Relaxed point defects in BiBO3 (P213)

Each is one defect in a periodic cell, named by the atoms that it adds and removes. Nearby atoms may have rearranged, and its site needn't be the most stable one. Unless it was free, the lattice is the bulk crystal's, which may come from another functional.

Si in place of one B atom (B11Bi12O36Si, charge +1), loosely relaxed in r2SCAN:
60
Lattice="7.6721 0 -7.6721 0 7.6721 -7.6721 7.6721 7.6721 7.6721" pbc="T T T"
O 7.824 7.067 -13.766
O 7.951 5.245 -11.376
O 3.981 7.936 -10.069
Bi 5.335 5.312 -10.012
O 11.61 11.579 -9.323
Bi 10.043 9.211 -9.122
O 1.585 7.839 -8.271
B 12.111 10.976 -8.194
O 9.395 7.768 -7.692
O 11.507 9.832 -7.715
O 7.666 9.404 -7.584
O 13.233 11.467 -7.572
O 7.064 1.588 -7.51
O 5.245 3.974 -7.378
Si 8.048 0.384 -7.292
B 8.269 8.273 -7.084
Bi 6.234 10.053 -6.137
Bi 5.82 2.521 -5.982
O 7.779 7.68 -5.943
O 7.54 3.724 -5.56
O 7.644 11.516 -5.51
Bi 9.22 6.244 -5.301
Bi 1.669 5.816 -5.161
B 7.132 4.39 -4.432
B 7.161 12.113 -4.364
B 14.879 11.892 -4.262
O 7.769 5.482 -3.92
O 2.102 7.532 -3.949
O 7.781 13.235 -3.869
O 5.962 3.946 -3.824
O 9.838 7.64 -3.822
O 6.035 11.606 -3.762
O 11.638 13.671 -3.803
O 3.848 5.961 -3.747
O 11.591 6.036 -3.736
O 13.685 11.514 -3.708
B 11.092 14.868 -3.423
B 3.238 7.126 -3.294
B 10.986 7.159 -3.225
Bi 5.331 5.352 -2.346
Bi 5.35 13.014 -2.329
O 3.754 7.763 -2.204
O 11.477 7.778 -2.102
Bi 2.536 1.673 -1.845
O 3.943 3.864 -1.714
O 11.533 11.623 -1.658
Bi 9.983 9.167 -1.49
B 4.392 3.259 -0.545
B 11.897 11.083 -0.452
O 3.736 2.125 -0.137
O 9.333 7.71 -0.081
O 7.584 9.321 0.033
O 11.298 9.941 0.024
O 5.481 3.774 0.095
B 8.202 8.198 0.53
Bi 6.169 9.975 1.486
O 7.721 7.597 1.669
Bi 9.174 6.182 2.318
O 7.674 11.303 2.26
O 9.945 7.671 3.66

Si in place of one B atom (B11Bi12O36Si, charge -1), loosely relaxed in r2SCAN:
60
Lattice="7.6721 0 -7.6721 0 7.6721 -7.6721 7.6721 7.6721 7.6721" pbc="T T T"
O 7.5 7.389 -13.747
O 7.774 5.501 -11.512
Bi 5.329 5.324 -10.017
O 3.846 7.775 -9.836
O 11.541 11.66 -9.285
Bi 10.037 9.209 -9.163
B 12.052 11.011 -8.198
O 1.608 7.498 -7.957
O 7.4 1.605 -7.847
O 9.358 7.766 -7.752
O 11.459 9.858 -7.719
O 5.508 3.841 -7.556
O 7.6 9.362 -7.581
O 13.202 11.475 -7.596
B 8.237 8.238 -7.113
Bi 6.261 2.303 -6.235
Bi 6.192 10.037 -6.127
O 7.779 7.613 -5.977
O 7.678 3.766 -5.526
O 7.631 11.474 -5.489
Bi 1.432 6.246 -5.374
Bi 9.22 6.199 -5.299
B 7.166 4.383 -4.411
B 14.826 12.068 -4.354
B 7.152 12.062 -4.334
O 7.787 5.507 -3.905
O 9.859 7.628 -3.857
O 2.143 7.661 -3.91
O 7.747 13.215 -3.869
O 6.023 3.92 -3.8
O 3.878 6.012 -3.754
O 11.672 6.076 -3.796
O 13.673 11.576 -3.777
O 11.564 13.67 -3.758
O 6.071 11.541 -3.683
B 3.262 7.154 -3.295
B 11.018 7.154 -3.272
B 10.995 14.826 -3.265
Bi 5.318 5.314 -2.36
Bi 5.416 13.08 -2.259
O 3.767 7.781 -2.174
O 11.481 7.753 -2.12
O 3.929 3.869 -1.66
O 11.585 11.567 -1.66
Bi 2.309 1.435 -1.424
Bi 10.067 9.179 -1.449
B 4.384 3.262 -0.511
B 12.076 10.996 -0.503
O 3.767 2.146 -0.001
O 9.38 7.753 -0.02
O 11.467 9.863 -0.005
O 5.502 3.772 0.118
O 7.639 9.376 0.069
B 8.248 8.253 0.578
Bi 6.21 10.057 1.498
O 7.748 7.655 1.711
O 7.648 11.46 2.183
Bi 9.172 6.225 2.394
O 9.859 7.652 3.804
Si 7.574 7.57 7.564

Si in place of one B atom (B11Bi12O36Si, atomic moments summing to 0.5 μB), loosely relaxed in r2SCAN:
60
Lattice="7.6721 0 -7.6721 0 7.6721 -7.6721 7.6721 7.6721 7.6721" pbc="T T T"
O 7.629 7.236 -13.725
O 7.835 5.366 -11.444
Bi 5.317 5.308 -10.022
O 3.91 7.829 -9.961
O 11.582 11.624 -9.31
Bi 10.036 9.206 -9.147
B 12.074 10.997 -8.193
O 1.629 7.635 -8.107
O 7.23 1.626 -7.716
O 9.363 7.755 -7.738
O 11.459 9.861 -7.709
O 7.615 9.366 -7.595
O 13.211 11.467 -7.578
O 5.365 3.902 -7.489
B 8.237 8.237 -7.113
Bi 6.057 2.426 -6.13
Bi 6.208 10.042 -6.137
O 7.761 7.625 -5.977
O 7.596 3.793 -5.556
O 7.641 11.468 -5.486
Bi 9.215 6.218 -5.312
Bi 1.525 6.05 -5.239
B 7.146 4.405 -4.41
B 14.841 11.962 -4.313
B 7.156 12.077 -4.348
O 7.788 5.509 -3.901
O 2.112 7.584 -3.875
O 9.859 7.635 -3.868
O 7.767 13.216 -3.873
O 6.008 3.935 -3.787
O 11.63 6.043 -3.762
O 11.596 13.657 -3.804
O 3.89 6.008 -3.744
O 13.667 11.523 -3.749
O 6.041 11.581 -3.719
B 11.039 14.833 -3.364
B 3.265 7.142 -3.269
B 11 7.154 -3.26
Bi 5.34 5.336 -2.339
Bi 5.368 13.038 -2.304
O 3.777 7.787 -2.169
O 11.472 7.766 -2.121
O 3.942 3.889 -1.671
O 11.535 11.589 -1.672
Bi 2.438 1.533 -1.62
Bi 10.008 9.171 -1.482
B 4.414 3.272 -0.53
B 11.965 11.032 -0.491
O 3.806 2.121 -0.084
O 9.347 7.723 -0.062
O 7.604 9.34 0.047
O 11.363 9.896 -0.002
Si 0.084 0.085 0.077
O 5.511 3.784 0.118
B 8.216 8.215 0.547
Bi 6.187 9.997 1.496
O 7.728 7.613 1.683
O 7.654 11.363 2.22
Bi 9.175 6.193 2.336
O 9.9 7.651 3.712

Si in place of one B atom (B11Bi12O36Si, charge +1), loosely relaxed in HSE06:
60
Lattice="7.6721 0 -7.6721 0 7.6721 -7.6721 7.6721 7.6721 7.6721" pbc="T T T"
O 7.835 7.061 -13.773
O 7.939 5.244 -11.381
O 3.976 7.933 -10.077
Bi 5.321 5.303 -10.023
O 11.617 11.572 -9.33
Bi 10.059 9.198 -9.105
O 1.584 7.854 -8.263
B 12.116 10.971 -8.205
O 9.406 7.782 -7.671
O 11.521 9.827 -7.726
O 7.681 9.413 -7.57
O 13.232 11.461 -7.579
O 7.066 1.58 -7.496
O 5.249 3.968 -7.391
Si 8.051 0.384 -7.288
B 8.28 8.285 -7.069
Bi 6.253 10.072 -6.15
Bi 5.83 2.53 -5.987
O 7.786 7.692 -5.934
O 7.524 3.731 -5.547
O 7.635 11.53 -5.514
Bi 9.202 6.257 -5.28
Bi 1.668 5.824 -5.149
B 7.121 4.398 -4.423
B 7.155 12.122 -4.37
B 14.87 11.897 -4.272
O 2.112 7.517 -3.95
O 7.756 5.491 -3.92
O 7.776 13.236 -3.873
O 5.955 3.954 -3.818
O 9.834 7.632 -3.814
O 6.028 11.618 -3.773
O 11.623 13.669 -3.798
O 3.848 5.951 -3.733
O 11.578 6.028 -3.729
O 13.675 11.525 -3.723
B 11.084 14.867 -3.425
B 3.24 7.115 -3.29
B 10.978 7.15 -3.221
Bi 5.33 5.343 -2.347
Bi 5.34 13.009 -2.335
O 3.748 7.751 -2.199
O 11.468 7.767 -2.101
Bi 2.543 1.675 -1.839
O 3.953 3.864 -1.72
O 11.542 11.607 -1.663
Bi 9.989 9.155 -1.476
B 4.401 3.261 -0.555
B 11.906 11.071 -0.461
O 3.744 2.13 -0.151
O 9.329 7.713 -0.076
O 7.583 9.319 0.038
O 11.314 9.93 0.011
O 5.49 3.769 0.082
B 8.2 8.199 0.533
Bi 6.187 9.979 1.481
O 7.722 7.596 1.668
Bi 9.163 6.194 2.32
O 7.664 11.309 2.255
O 9.943 7.67 3.655

Si in place of one B atom (B11Bi12O36Si, atomic moments summing to 0.5 μB), loosely relaxed in HSE06:
60
Lattice="7.6721 0 -7.6721 0 7.6721 -7.6721 7.6721 7.6721 7.6721" pbc="T T T"
O 7.645 7.256 -13.709
O 7.827 5.366 -11.452
Bi 5.309 5.297 -10.036
O 3.902 7.825 -9.969
O 11.591 11.608 -9.319
Bi 10.038 9.195 -9.13
B 12.082 10.986 -8.203
O 1.642 7.654 -8.082
O 7.252 1.637 -7.699
O 9.382 7.774 -7.705
O 11.471 9.854 -7.722
O 7.644 9.387 -7.574
O 13.214 11.458 -7.59
O 5.366 3.893 -7.502
B 8.258 8.262 -7.088
Bi 6.069 2.436 -6.147
Bi 6.223 10.042 -6.149
O 7.779 7.654 -5.956
O 7.583 3.803 -5.554
O 7.629 11.478 -5.49
Bi 9.199 6.226 -5.304
Bi 1.515 6.061 -5.234
B 7.136 4.415 -4.412
B 7.147 12.085 -4.355
B 14.833 11.966 -4.32
O 7.774 5.516 -3.906
O 2.113 7.574 -3.866
O 9.858 7.628 -3.863
O 7.755 13.219 -3.881
O 6 3.944 -3.796
O 11.614 6.032 -3.753
O 13.663 11.531 -3.757
O 11.587 13.656 -3.8
O 3.878 5.997 -3.733
O 6.032 11.59 -3.735
B 11.03 14.83 -3.366
B 3.26 7.131 -3.26
B 10.992 7.144 -3.255
Bi 5.331 5.333 -2.352
Bi 5.359 13.025 -2.315
O 3.769 7.772 -2.162
O 11.463 7.751 -2.119
O 3.95 3.879 -1.68
O 11.542 11.577 -1.678
Bi 2.449 1.518 -1.607
Bi 10.015 9.154 -1.471
B 4.421 3.267 -0.542
B 11.971 11.021 -0.501
O 3.816 2.12 -0.096
O 9.343 7.725 -0.06
O 11.373 9.887 -0.017
Si 0.095 0.095 0.092
O 5.516 3.779 0.101
O 7.604 9.337 0.052
B 8.216 8.216 0.547
Bi 6.19 10.009 1.482
O 7.73 7.613 1.679
O 7.643 11.37 2.215
Bi 9.157 6.196 2.346
O 9.895 7.644 3.709

Si in place of one B atom (B11Bi12O36Si, charge -1), loosely relaxed in HSE06:
60
Lattice="7.6721 0 -7.6721 0 7.6721 -7.6721 7.6721 7.6721 7.6721" pbc="T T T"
O 7.497 7.401 -13.741
O 7.763 5.498 -11.518
Bi 5.32 5.316 -10.026
O 3.838 7.766 -9.841
O 11.561 11.657 -9.293
Bi 10.043 9.199 -9.151
B 12.062 11.004 -8.208
O 1.611 7.496 -7.944
O 7.405 1.608 -7.849
O 9.37 7.778 -7.73
O 11.469 9.854 -7.735
O 5.507 3.835 -7.568
O 7.62 9.374 -7.568
O 13.208 11.468 -7.608
B 8.251 8.252 -7.096
Bi 6.27 2.314 -6.254
Bi 6.202 10.046 -6.138
O 7.79 7.633 -5.963
O 7.67 3.774 -5.525
O 7.618 11.481 -5.489
Bi 1.412 6.255 -5.363
Bi 9.21 6.209 -5.29
B 7.16 4.389 -4.413
B 14.817 12.068 -4.359
B 7.143 12.071 -4.339
O 7.775 5.513 -3.909
O 9.86 7.618 -3.854
O 2.144 7.652 -3.905
O 7.736 13.22 -3.874
O 6.019 3.926 -3.805
O 3.87 6.008 -3.752
O 11.669 6.068 -3.778
O 13.668 11.578 -3.784
O 11.558 13.666 -3.758
O 6.061 11.562 -3.685
B 3.26 7.148 -3.291
B 11.014 7.146 -3.266
B 10.991 14.82 -3.268
Bi 5.306 5.304 -2.371
Bi 5.41 13.074 -2.265
O 3.761 7.77 -2.169
O 11.476 7.741 -2.117
O 3.932 3.863 -1.663
O 11.587 11.558 -1.666
Bi 2.32 1.415 -1.411
Bi 10.075 9.173 -1.439
B 4.391 3.259 -0.518
B 12.078 10.99 -0.513
O 3.777 2.145 -0.01
O 9.385 7.765 -0.008
O 11.472 9.857 -0.021
O 5.508 3.767 0.106
O 7.647 9.38 0.082
B 8.254 8.26 0.587
Bi 6.216 10.064 1.493
O 7.758 7.664 1.718
O 7.633 11.463 2.178
Bi 9.166 6.232 2.4
O 9.856 7.641 3.803
Si 7.572 7.57 7.565
